Relaxed surfaces of Ba3Au3C16 (Pmm2)

Miller indices refer to the conventional cell with roughly a = 4.9 Å, b = 4.3 Å, c = 15.2 Å. A slab's termination, or an adsorbate's site, needn't be the most stable one. Unless it was free, the lattice is the bulk crystal's, which may come from another functional.

A (001) slab (3 Au, 3 Ba and 16 C atoms), relaxed in r2SCAN+rVV10 with the first 2 atoms held:
22
Lattice="4.2852 0 0 0 4.933 0 0 0 28.0471" pbc="T T F"
Au 2.143 0 13.255
Ba 0 2.466 14.364
C 1.429 0 7.866
C 2.856 0 7.866
C 0.714 1.236 7.86
C 3.571 1.236 7.86
C 1.43 2.466 7.876
C 2.855 2.466 7.876
C 0.714 3.697 7.86
C 3.571 3.697 7.86
Ba 0 0 10.674
Au 2.143 2.466 11.763
C 1.428 0 17.081
C 2.857 0 17.081
C 0.716 1.233 17.089
C 3.569 1.233 17.089
C 1.431 2.466 17.091
C 2.854 2.466 17.091
C 0.716 3.7 17.089
C 3.569 3.7 17.089
Ba 0 0 19.794
Au 2.143 2.466 20.38

A (001) slab (3 Au, 3 Ba and 16 C atoms), relaxed in r2SCAN+rVV10 with the first 3 atoms held:
22
Lattice="4.2852 0 0 0 4.933 0 0 0 28.0436" pbc="T T F"
Ba 0 0 13.671
Au 2.143 2.466 14.78
Au 2.143 0 16.256
Au 2.143 2.466 7.634
Ba 0 0 8.214
C 1.427 0 10.931
C 2.858 0 10.931
C 0.716 1.238 10.936
C 3.569 1.238 10.936
C 1.431 2.466 10.949
C 2.854 2.466 10.949
C 0.716 3.695 10.936
C 3.569 3.695 10.936
Ba 0 2.466 17.353
C 1.43 0 20.148
C 2.856 0 20.148
C 0.714 1.231 20.164
C 3.571 1.231 20.164
C 1.429 2.466 20.159
C 2.856 2.466 20.159
C 0.714 3.702 20.164
C 3.571 3.702 20.164

A (015) slab (15 Au, 15 Ba and 80 C atoms), relaxed in r2SCAN+rVV10 with the first 43 atoms held:
110
Lattice="4.933 0 0 0 26.2735 0 0 0 27.8534" pbc="T T F"
Ba 0 26.256 11.238
C 1.238 4.642 11.636
C 3.695 4.642 11.636
C 1.233 20.461 11.713
C 3.7 20.461 11.713
Au 0 13.556 11.853
C 0 4.051 12.032
C 2.466 4.085 12.085
C 0 19.882 12.129
C 2.466 19.865 12.107
Au 2.466 24.534 12.513
C 0 2.884 12.86
C 2.466 2.923 12.91
C 2.466 18.702 12.932
C 0 18.718 12.956
Au 2.466 9.206 13.129
C 1.238 2.315 13.288
C 3.695 2.315 13.288
C 1.233 18.133 13.365
C 3.7 18.133 13.365
Ba 0 6.817 13.464
Ba 0 22.762 13.718
Ba 2.466 12.45 13.997
C 1.238 1.147 14.116
C 3.695 1.147 14.116
C 1.233 16.967 14.193
C 3.7 16.967 14.193
Au 0 10.061 14.333
C 0 0.556 14.512
C 2.466 0.591 14.565
C 0 16.388 14.609
C 2.466 16.37 14.587
Au 2.466 21.039 14.993
C 0 25.663 15.34
C 0 15.223 15.436
C 2.466 15.208 15.412
C 2.466 25.701 15.39
Au 2.466 5.712 15.609
C 1.233 14.639 15.845
C 3.7 14.639 15.845
C 1.238 25.094 15.768
C 3.695 25.094 15.768
Ba 0 3.323 15.944
Ba 0 12.969 8.261
C 0 10.242 8.419
C 2.466 10.304 8.504
Au 2.466 15.664 8.46
C 0 26.048 8.616
C 1.239 9.569 8.654
C 3.694 9.569 8.654
C 2.466 25.996 8.733
C 1.217 25.324 8.77
C 3.716 25.324 8.77
Au 2.466 1.778 8.944
Ba 0 3.55 8.923
C 1.24 8.223 9.227
C 3.693 8.223 9.227
C 1.233 23.949 9.236
C 3.7 23.949 9.236
Ba 2.466 19.034 9.264
Au 0 16.805 9.41
C 0 7.602 9.575
C 2.466 7.599 9.591
C 0 23.329 9.582
C 2.466 23.315 9.558
C 2.466 22.123 10.348
C 0 6.389 10.358
C 2.466 6.391 10.366
C 0 22.141 10.381
Au 2.466 12.633 10.634
C 1.237 5.802 10.776
C 3.696 5.802 10.776
C 1.234 21.574 10.81
C 3.699 21.574 10.81
Ba 0 10.352 11.165
Ba 2.466 15.78 11.601
Ba 0 19.07 16.141
Ba 2.466 8.895 16.296
C 1.23 13.476 16.683
C 3.703 13.476 16.683
C 1.237 23.974 16.658
C 3.696 23.974 16.658
Au 0 6.552 16.784
C 0 12.88 17.081
C 2.466 12.884 17.096
C 0 23.401 17.081
C 2.466 23.422 17.117
C 0 11.672 17.855
C 2.466 11.666 17.865
C 0 22.204 17.862
C 2.466 22.213 17.87
Ba 0 0.141 18.244
Au 2.466 2.385 18.155
C 1.226 11.047 18.217
C 3.707 11.047 18.217
C 1.234 21.575 18.181
C 3.699 21.575 18.181
Au 2.466 17.517 18.566
C 1.217 20.207 18.641
C 3.716 20.207 18.641
C 2.466 19.526 18.662
C 1.227 9.706 18.805
C 3.706 9.706 18.805
C 0 19.495 18.863
C 0 8.974 18.976
C 2.466 9.034 19.048
Au 0 3.526 19.078
Ba 2.466 6.295 19.176
Au 2.466 15.011 19.235
Ba 0 17.116 20.294

A (113) slab (12 Au, 12 Ba and 64 C atoms), relaxed in r2SCAN+rVV10 with the first 34 atoms held:
88
Lattice="6.5343 0 0 1.8963 18.0393 0 0 0 26.5148" pbc="T T F"
C 3.3 7.597 11.286
C 4.684 0.379 11.474
C 4.696 7.49 11.534
C 6.082 0.229 11.699
C 0.961 7.147 11.955
Au 2.353 3.492 12.182
Ba 5.62 3.456 12.159
C 2.361 7.015 12.197
C 4.245 17.979 12.153
C 5.643 17.838 12.383
Ba 1.896 10.061 12.537
C 5.156 6.73 12.644
Au 3.301 13.111 12.564
C 1.907 17.523 12.823
C 6.556 6.566 12.866
Au 5.163 10.996 13.133
C 3.307 17.398 13.063
Ba 6.569 14.046 13.161
C 2.821 6.329 13.354
C 6.106 17.109 13.516
C 4.217 6.148 13.555
C 7.506 16.944 13.73
C 7.024 5.857 14.013
C 3.77 16.677 14.201
C 1.886 5.75 14.261
C 5.168 16.528 14.426
C 4.685 5.407 14.682
Ba 2.81 1.716 14.886
Au 6.077 1.751 14.909
C 6.085 5.275 14.924
C 7.969 16.239 14.88
C 2.833 16.097 15.11
Ba 5.62 8.321 15.263
Au 7.026 11.37 15.291
C 1.983 9.974 8.231
C 3.21 9.801 8.325
C 3.299 3.139 8.636
C 6.052 9.632 8.714
C 4.56 3.015 8.933
C 7.404 9.418 8.898
Au 5.373 4.908 9.04
C 0.937 2.638 9.126
C 2.298 2.302 9.224
Ba 1.977 5.347 9.27
C 3.801 8.979 9.32
C 5.19 8.861 9.53
Ba 4.836 11.877 9.57
C 5.165 1.961 9.665
C 6.575 1.794 9.821
C 1.421 8.516 9.936
Au 6.067 14.896 10.079
C 2.812 1.326 10.164
C 2.824 8.35 10.158
C 4.211 1.177 10.384
Au 1.451 12.791 10.477
Ba 2.912 15.804 10.457
C 5.635 8.063 10.627
C 0.489 0.851 10.811
C 7.022 7.895 10.829
C 1.884 0.674 11.02
C 2.355 4.987 15.371
C 3.753 4.808 15.588
C 5.638 15.85 15.602
C 7.04 15.729 15.843
Ba 3.681 12.208 15.885
C 6.557 4.552 16.072
Au 2.211 9.224 16.063
C 1.423 4.363 16.257
C 3.295 15.392 16.267
C 4.706 15.266 16.502
C 4.216 3.963 16.668
C 5.626 3.87 16.907
C 7.488 15.05 17.032
C 1.954 3.39 17.213
C 2.383 14.803 17.185
C 3.326 3.119 17.389
C 5.2 14.537 17.649
C 0.901 2.608 17.781
C 6.144 2.854 17.762
Ba 4.914 0.446 17.917
Au 4.322 9.576 17.911
Ba 2.92 6.491 17.973
C 6.582 14.515 17.962
C 2.9 13.789 18.061
Au 1.573 0.662 18.151
Au 6.82 8.312 18.169
C 4.237 13.643 18.258
Ba 6.952 12.027 18.648

A (112) slab (12 Au, 12 Ba and 64 C atoms), relaxed in r2SCAN+rVV10 with the first 35 atoms held:
88
Lattice="6.5343 0 0 -0.9139 16.5253 0 0 0 27.3296" pbc="T T F"
C 0.486 13.663 11.628
C 1.874 3.58 11.732
Ba 2.81 6.55 11.825
Ba 0.948 10.583 11.784
C 1.886 13.535 11.867
C 3.275 3.49 11.993
Au 6.077 7.57 12.26
C 4.684 13.35 12.375
C 6.069 3.282 12.481
Ba 5.62 16.498 12.543
Au 3.267 0.012 12.559
C -0.452 13.24 12.622
C 0.936 3.156 12.727
C 2.348 13.029 13.117
C 3.735 3.004 13.247
C 3.747 12.928 13.367
C 5.13 2.859 13.476
C 0.01 12.69 13.854
C 1.404 2.646 13.975
C 1.41 12.606 14.111
C 2.8 2.582 14.238
Au 1.405 8.295 14.326
C 4.21 12.396 14.605
C 5.599 2.313 14.709
Ba 0 5.283 14.802
Ba 4.672 9.316 14.76
C 5.61 12.269 14.844
C 0.465 2.223 14.97
Au 3.267 6.303 15.236
C 1.873 12.083 15.352
C 3.259 2.015 15.458
Ba 2.81 15.232 15.52
Au -0.457 15.271 15.536
C 3.272 11.973 15.599
C 4.66 1.89 15.704
C -0.818 15.082 8.019
C 0.408 15.058 8.22
C 0.546 5.679 8.392
Ba 5.379 7.802 8.505
C 1.78 5.424 8.559
Au 0.217 10.799 8.624
C 3.249 14.945 8.596
Ba 3.639 11.957 8.708
C 4.61 14.807 8.846
C 4.664 5.214 8.919
C 6.023 5.029 9.147
Ba 3.133 0.901 9.203
Au 2.247 8.926 9.33
C 0.995 14.568 9.405
C 2.37 4.666 9.581
C 2.385 14.478 9.624
Au 6.419 1.282 9.672
C 3.775 4.547 9.789
C 5.158 14.268 10.118
C 0.009 4.328 10.3
C 0.014 14.168 10.375
C 1.403 4.171 10.522
C 2.83 13.936 10.873
C 4.221 3.921 11.002
C 4.221 13.859 11.128
C 5.61 3.848 11.26
Au 4.259 9.585 11.28
C -0.458 11.748 16.088
C 0.929 1.694 16.21
C 0.93 11.659 16.338
C 2.317 1.543 16.436
C 3.746 11.43 16.836
C 5.142 1.271 16.91
C 5.141 11.297 17.077
C 0.003 1.165 17.151
Au 5.085 6.942 17.26
C 2.77 0.765 17.57
C 1.378 11.099 17.577
C 4.181 0.614 17.75
Ba 3.647 3.891 17.766
C 2.769 11.004 17.794
Au 0.539 5.017 17.975
Ba 1.7 8.118 17.969
C 0.515 0.347 18.236
C 5.692 10.643 18.292
C 1.876 0.046 18.4
C 0.514 10.525 18.547
C 3.872 16.198 18.628
Ba -0.074 13.792 18.678
Au 3.058 14.316 18.793
C 3.356 10.363 18.913
C 5.139 16.115 18.933
C 4.583 10.22 19.06

A (101) slab (9 Au, 9 Ba and 48 C atoms), relaxed in r2SCAN+rVV10 with the first 25 atoms held:
66
Lattice="4.2852 0 0 0 15.9862 0 0 0 29.5192" pbc="T T F"
C 1.43 3.634 12.235
C 2.855 3.634 12.235
Ba 0 10.525 12.592
C 0.716 13.523 12.921
C 3.569 13.523 12.921
Au 2.143 0.749 13.171
C 0.715 3.992 13.415
C 3.57 3.992 13.415
Au 2.143 8.066 13.39
C 1.43 13.86 14.103
C 2.856 13.86 14.103
C 1.429 4.368 14.59
C 2.857 4.368 14.59
Au 2.143 10.231 15.281
C 0.716 14.281 15.259
C 3.569 14.281 15.259
Ba 0 1.55 15.504
C 0.715 4.753 15.761
C 3.57 4.753 15.761
Ba 0 7.772 16.079
C 1.427 14.681 16.43
C 2.858 14.681 16.43
C 1.43 5.156 16.927
C 2.855 5.156 16.927
Ba 0 12.047 17.285
Ba 0 8.261 8.02
Au 2.143 0.508 8.229
C 0.667 1.929 9.005
C 3.619 1.929 9.005
Au 2.143 6.041 8.955
C 0.699 10.362 9.507
C 3.586 10.362 9.507
C 1.427 11.518 9.919
C 2.858 11.518 9.919
C 1.426 2.654 9.965
C 2.859 2.654 9.965
Au 2.143 8.698 10.515
C 0.711 12.518 10.664
C 3.574 12.518 10.664
Ba 0 15.731 10.83
C 0.713 3.192 11.078
C 3.573 3.192 11.078
Ba 0 6.326 11.533
C 1.432 13.152 11.743
C 2.853 13.152 11.743
C 0.713 15.066 17.61
C 3.572 15.066 17.61
Au 2.143 2.316 17.752
Au 2.143 9.493 18.035
C 0.714 5.527 18.102
C 3.571 5.527 18.102
C 1.428 15.502 18.768
C 2.857 15.502 18.768
C 1.429 5.915 19.276
C 2.856 5.915 19.276
Au 2.143 11.791 19.781
C 0.713 0.072 19.872
C 3.573 0.072 19.872
Ba 0 3.108 20.155
C 0.713 6.381 20.432
C 3.572 6.381 20.432
C 1.48 0.815 20.814
C 2.805 0.815 20.814
Ba 0 9.323 20.762
C 1.479 7.071 21.421
C 2.806 7.071 21.421

A (102) slab (9 Au, 9 Ba and 48 C atoms), relaxed in r2SCAN+rVV10 with the first 27 atoms held:
66
Lattice="4.2852 0 0 0 18.1263 0 0 0 28.05" pbc="T T F"
Au 2.143 5.771 11.842
C 1.43 1.191 11.873
C 2.855 1.191 11.873
C 0.716 12.258 12.038
C 3.569 12.258 12.038
C 0.715 1.843 12.921
C 3.57 1.843 12.921
Au 2.143 8.352 13.108
C 1.427 12.948 13.066
C 2.858 12.948 13.066
Au 2.143 16.773 13.525
C 1.429 2.51 13.958
C 2.857 2.51 13.958
C 0.716 13.605 14.115
C 3.569 13.605 14.115
Ba 0 6.183 14.515
Ba 0 10.625 14.573
C 0.715 3.185 14.99
C 3.57 3.185 14.99
C 1.43 14.237 15.17
C 2.856 14.237 15.17
Ba 0 0.025 15.571
C 1.43 3.876 16.012
C 2.855 3.876 16.012
Au 2.143 8.456 15.98
C 0.716 14.943 16.177
C 3.569 14.943 16.177
C 0.636 9.583 7.984
C 3.649 9.583 7.984
Au 2.143 15.28 8.79
C 1.439 10.273 8.915
C 2.846 10.273 8.915
Au 2.143 5.6 9.011
C 0.669 16.829 9.193
C 3.617 16.829 9.193
C 0.713 10.958 9.946
C 3.572 10.958 9.946
C 1.426 17.785 9.928
C 2.859 17.785 9.928
Ba 0 7.911 10.335
Ba 0 3.571 10.49
C 0.712 0.467 10.869
C 3.573 0.467 10.869
C 1.432 11.607 10.994
C 2.854 11.607 10.994
Ba 0 15.277 11.556
C 0.714 4.547 17.044
C 3.572 4.547 17.044
Au 2.143 11.108 17.161
C 1.431 15.618 17.212
C 2.855 15.618 17.212
Au 2.143 1.364 17.727
C 1.428 5.26 18.048
C 2.857 5.26 18.048
C 0.717 16.133 18.351
C 3.568 16.133 18.351
Ba 0 8.975 18.83
Ba 0 13.385 18.812
C 0.712 5.997 19.037
C 3.573 5.997 19.037
C 1.462 16.429 19.548
C 2.823 16.429 19.548
C 1.486 6.836 19.887
C 2.799 6.836 19.887
Ba 0 0.412 20.033
Au 2.143 11.288 20.067

A (012) slab (9 Au, 9 Ba and 48 C atoms), relaxed in r2SCAN+rVV10 with the first 26 atoms held:
66
Lattice="4.933 0 0 0 17.455 0 0 0 26.7797" pbc="T T F"
Au 2.466 3.167 11.414
C 1.238 6.463 11.633
C 3.695 6.463 11.633
Au 0 12.514 11.762
C 0 6.097 12.243
C 2.466 6.15 12.276
Ba 0 9.21 12.36
C 1.233 16.597 12.425
C 3.7 16.597 12.425
C 2.466 16.226 13.036
C 0 16.251 13.049
Ba 0 2.078 13.259
C 0 5.394 13.49
C 2.466 5.45 13.519
C 1.238 5.062 14.119
C 3.695 5.062 14.119
Ba 2.466 12.428 14.174
C 0 15.55 14.293
C 2.466 15.526 14.278
Au 2.466 9.124 14.771
C 1.233 15.196 14.912
C 3.7 15.196 14.912
Au 2.466 1.063 15.147
C 1.238 4.358 15.366
C 3.695 4.358 15.366
Au 0 10.41 15.496
Ba 0 11.505 8.248
C 1.234 9.193 8.356
C 3.699 9.193 8.356
Au 0 14.812 8.362
C 0 8.62 8.8
C 2.466 8.635 8.786
C 1.228 1.731 9.011
C 3.705 1.731 9.011
Ba 0 4.096 9.151
C 2.466 1.159 9.44
C 0 1.176 9.495
C 0 7.594 9.826
C 2.466 7.625 9.831
C 1.238 7.19 10.401
C 3.695 7.19 10.401
Ba 2.466 14.585 10.367
C 0 0.237 10.594
C 2.466 0.221 10.554
Au 2.466 11.291 11.065
C 1.235 17.308 11.181
C 3.698 17.308 11.181
C 0 4.022 15.984
C 2.466 4.059 16.026
C 1.23 14.432 16.116
C 3.703 14.432 16.116
Ba 0 7.067 16.181
C 0 13.987 16.676
C 2.466 14.009 16.678
C 0 3.398 17.287
C 2.466 3.421 17.329
Au 2.466 17.141 17.527
C 0 12.978 17.716
C 2.466 12.982 17.693
C 1.229 3.056 17.939
C 3.704 3.056 17.939
C 1.231 12.414 18.147
C 3.702 12.414 18.147
Au 2.466 6.807 18.197
Ba 2.466 10.101 18.276
Ba 0 0.943 19.058

A (111) slab (12 Au, 12 Ba and 64 C atoms), relaxed in r2SCAN+rVV10 with the first 31 atoms held:
88
Lattice="6.5343 0 0 2.8102 15.5464 0 0 0 28.2647" pbc="T T F"
C 1.874 3.356 11.849
C 3.275 3.318 12.122
C 6.545 12.704 12.186
C 7.945 12.671 12.454
C 6.069 3.207 12.641
C 0.936 3.131 12.906
C 4.21 12.559 12.98
C 5.61 12.48 13.238
Au 3.267 0.013 13.343
Ba 2.81 15.517 13.335
C 3.735 3.081 13.446
Au 7.939 8.481 13.491
C 5.13 2.982 13.698
Ba 4.672 9.566 13.722
C 8.408 12.395 13.773
C 3.272 12.335 14.036
C 1.404 2.869 14.228
C 2.8 2.857 14.499
Ba 6.534 5.616 14.535
C 6.073 12.223 14.562
Au 3.267 6.7 14.766
C 7.471 12.171 14.827
C 5.599 2.683 15.013
C 6.999 2.645 15.286
C 3.734 12.031 15.35
C 5.134 11.998 15.619
C 3.259 2.534 15.805
C 4.66 2.458 16.07
C 7.934 11.886 16.144
C 2.8 11.807 16.403
Au 3.267 14.886 16.508
Ba 3.61 6.871 7.427
C 5.23 13.974 8.485
C 7.06 5.583 8.642
C 1.859 5.332 8.731
C 6.453 13.804 8.67
C 4.668 4.839 8.942
Au 6.38 7.559 8.915
C 6.043 4.732 9.24
C 2.772 13.957 9.158
C 4.137 13.689 9.348
C 2.331 4.287 9.598
C 3.769 4.15 9.803
C 7.05 13.393 9.882
Au 6.323 0.532 10.035
Ba 3.028 0.901 10.107
Au 4.301 9.045 10.12
C 8.436 13.372 10.129
C 6.539 3.971 10.35
Ba 7.67 10.335 10.339
C 1.405 3.795 10.567
C 4.673 13.176 10.62
C 6.067 13.066 10.88
C 4.215 3.632 11.077
C 5.608 3.57 11.344
Ba 2.875 6.431 11.368
C 2.356 12.935 11.411
Au 6.06 7.482 11.718
C 3.748 12.879 11.668
C 0.929 2.355 16.603
Ba 6.501 14.754 16.6
Au 5.059 7.775 16.745
C 2.318 2.251 16.853
Ba 1.825 8.878 16.853
C 5.598 11.723 16.941
C 6.991 11.668 17.206
C 5.141 2.066 17.368
C 6.538 2.002 17.625
C 3.268 11.486 17.711
Ba 3.657 4.846 17.799
Au 7.034 6.085 17.885
C 4.661 11.45 17.982
C 2.769 1.687 18.106
C 4.181 1.575 18.314
C 7.437 11.279 18.514
C 2.309 11.176 18.739
C 0.515 1.376 18.832
C 1.878 1.112 19.044
C 5.176 11.005 19.263
C 4.781 0.806 19.35
Au 2.692 7.313 19.517
C 6.539 10.855 19.514
C 6.052 0.759 19.654
Ba 3.528 13.903 19.802
C 2.879 10.645 19.917
Au 6.693 14.618 19.986
C 4.143 10.48 20.147
Ba 5.929 8.393 20.321
